Relaxed structures: Fm-3m PaN(100) on Fm-3m Cu(110)

3 cells of PaN(100) on 4 of Cu(110), with [001] along [1-10]; the film is strained by +2.3% and −3.6% in the plane and +1.0% along its normal. The learned potential PET-MAD placed the film on the substrate, for up to three pairs of terminations. DFT then relaxed up to 6 Å on each side of the interface, with the rest of the substrate held and the rest of the film rigid, and the same atoms of each slab alone.

The interface (40 Cu, 15 N and 15 Pa atoms), relaxed in r2SCAN+rVV10:
70
Lattice="-5.0479 0 0 -2.5239 -7.1388 0 0 0 38.4" pbc="T T F"
Cu -6.306 -5.356 7.508
Cu -3.782 -5.356 7.508
Cu -3.782 -1.787 7.508
Cu -1.258 -1.787 7.508
Cu -5.044 -3.571 8.643
Cu -2.52 -3.571 8.643
Cu -5.044 -0.002 8.643
Cu -2.52 -0.002 8.643
Cu -6.305 -5.354 9.94
Cu -3.781 -5.354 9.94
Cu -3.781 -1.784 9.94
Cu -1.257 -1.784 9.94
Cu -5.046 -3.57 11.175
Cu -2.523 -3.57 11.175
Cu -5.046 0 11.175
Cu -2.523 0 11.175
Cu -6.31 -5.354 12.414
Cu -3.786 -5.354 12.414
Cu -3.786 -1.785 12.414
Cu -1.262 -1.785 12.414
Cu -5.05 -3.566 13.704
Cu -2.526 -3.567 13.659
Cu -2.527 -0.003 13.659
Cu -0.003 -0.003 13.704
Cu -6.315 -5.354 14.959
Cu -3.791 -5.355 14.954
Cu -3.804 -1.786 14.969
Cu -1.256 -1.785 14.968
Cu -2.531 -3.529 16.121
Cu -2.533 -0.041 16.12
Cu -5.056 -3.542 16.276
Cu -5.057 -0.03 16.276
Cu -6.323 -5.356 17.443
Cu -3.798 -5.355 17.435
Cu -3.857 -1.787 17.641
Cu -1.216 -1.785 17.64
Cu -5.062 -7.125 18.488
Cu -2.536 -3.585 18.49
Cu -2.543 -6.891 18.901
Cu -5.061 -3.825 18.901
Pa -5.088 -1.792 20.947
N -2.559 -6.555 21.015
N -5.077 -4.168 21.017
Pa -5.086 -6.531 21.056
Pa -2.558 -4.192 21.056
N -2.583 -1.792 21.246
N -5.087 -6.562 23.531
Pa -2.565 -6.555 23.53
Pa -5.091 -4.168 23.53
N -2.569 -4.162 23.531
N -5.087 -1.793 23.469
Pa -2.564 -1.792 23.557
Pa -5.093 -6.552 26.011
N -2.569 -6.552 26.011
N -5.093 -4.172 26.011
Pa -2.569 -4.172 26.011
Pa -5.093 -1.793 26.011
N -2.569 -1.793 26.011
Pa -2.569 -6.556 28.481
Pa -5.093 -4.177 28.481
Pa -2.569 -1.797 28.481
N -5.105 -6.552 28.581
N -2.581 -4.172 28.581
N -5.105 -1.792 28.581
Pa -5.1 -6.553 30.893
Pa -2.576 -4.174 30.893
Pa -5.1 -1.794 30.893
N -2.609 -6.553 30.952
N -5.133 -4.173 30.952
N -2.609 -1.794 30.952

The strained slab of Fm-3m PaN(100) alone (15 N and 15 Pa atoms), relaxed in r2SCAN+rVV10:
30
Lattice="-5.0479 0 0 -2.5239 -7.1388 0 0 0 23.04" pbc="T T F"
N -2.574 -6.556 6.523
N -5.099 -4.176 6.523
N -2.572 -1.797 6.522
Pa -5.099 -6.556 6.61
Pa -2.575 -4.176 6.61
Pa -5.099 -1.797 6.61
N -5.099 -6.556 9.025
Pa -2.575 -6.556 9.049
Pa -5.098 -4.176 9.049
N -2.575 -4.176 9.025
N -5.099 -1.797 9.025
Pa -2.575 -1.796 9.049
Pa -5.1 -6.556 11.518
N -2.576 -6.556 11.518
N -5.1 -4.177 11.518
Pa -2.576 -4.177 11.518
Pa -5.1 -1.797 11.518
N -2.576 -1.797 11.518
Pa -2.577 -6.561 13.987
Pa -5.101 -4.181 13.987
Pa -2.577 -1.802 13.987
N -5.113 -6.556 14.088
N -2.589 -4.176 14.088
N -5.113 -1.797 14.088
Pa -5.108 -6.558 16.4
Pa -2.583 -4.178 16.4
Pa -5.108 -1.799 16.4
N -2.616 -6.557 16.458
N -5.14 -4.178 16.458
N -2.616 -1.798 16.458
